Relaxed structures: I4/mmm In(101) on P63/mmc Hf3Al3C5(0001)

1 cell of In(101) on 1 of Hf3Al3C5(0001), with [010] along [11-20]; the film is strained by +0.2% and −0.5% in the plane and +0.4% along its normal. The learned potential PET-MAD placed the film on the substrate, for up to three pairs of terminations. DFT then relaxed up to 6 Å on each side of the interface, with the rest of the substrate held and the rest of the film rigid, and the same atoms of each slab alone.

The interface (Al3C5Hf3In5), relaxed in r2SCAN+rVV10:
16
Lattice="3.3123 0 0 -1.6561 2.8685 0 0 0 38.4" pbc="T T F"
Al 1.653 2.866 6.571
C 1.653 0.953 6.792
Al 1.658 0.957 8.751
C 0 0.001 9.661
Hf 0 1.911 11.044
C 1.656 0.956 12.34
Hf 1.655 2.868 13.676
C 0.002 1.908 15.034
Hf 1.659 0.95 16.3
C -1.649 2.858 17.772
Al 0.007 1.902 18.566
In 0.035 1.883 21.32
In 3.179 0.017 23.842
In 1.604 0.89 26.465
In -0.046 1.869 29.105
In 1.608 2.85 31.815

The strained slab of I4/mmm In(101) alone (In5), relaxed in r2SCAN+rVV10:
5
Lattice="3.3123 0 0 -1.6561 2.8685 0 0 0 24" pbc="T T F"
In 0.076 1.746 6.686
In 1.484 2.851 9.383
In 1.595 0.878 11.984
In -0.055 1.857 14.624
In 1.598 2.838 17.334

The interface (Al3C5Hf3In5), relaxed in r2SCAN+rVV10:
16
Lattice="3.3123 0 0 -1.6561 2.8685 0 0 0 38.4" pbc="T T F"
Al 0.004 1.913 6.606
C -1.651 2.868 7.143
Hf 1.655 0.956 8.817
C -0.001 1.911 10.014
Hf 0 0 11.38
C 1.656 0.956 12.736
Hf 0.002 1.911 13.97
C -1.653 2.867 15.48
Al 1.659 0.955 16.239
C 1.662 0.954 18.253
Al -1.65 2.867 18.293
In 1.658 0.957 20.734
In 1.672 0.954 23.738
In 0.014 0.019 26.311
In 0.037 1.937 28.951
In 1.713 0.996 31.662
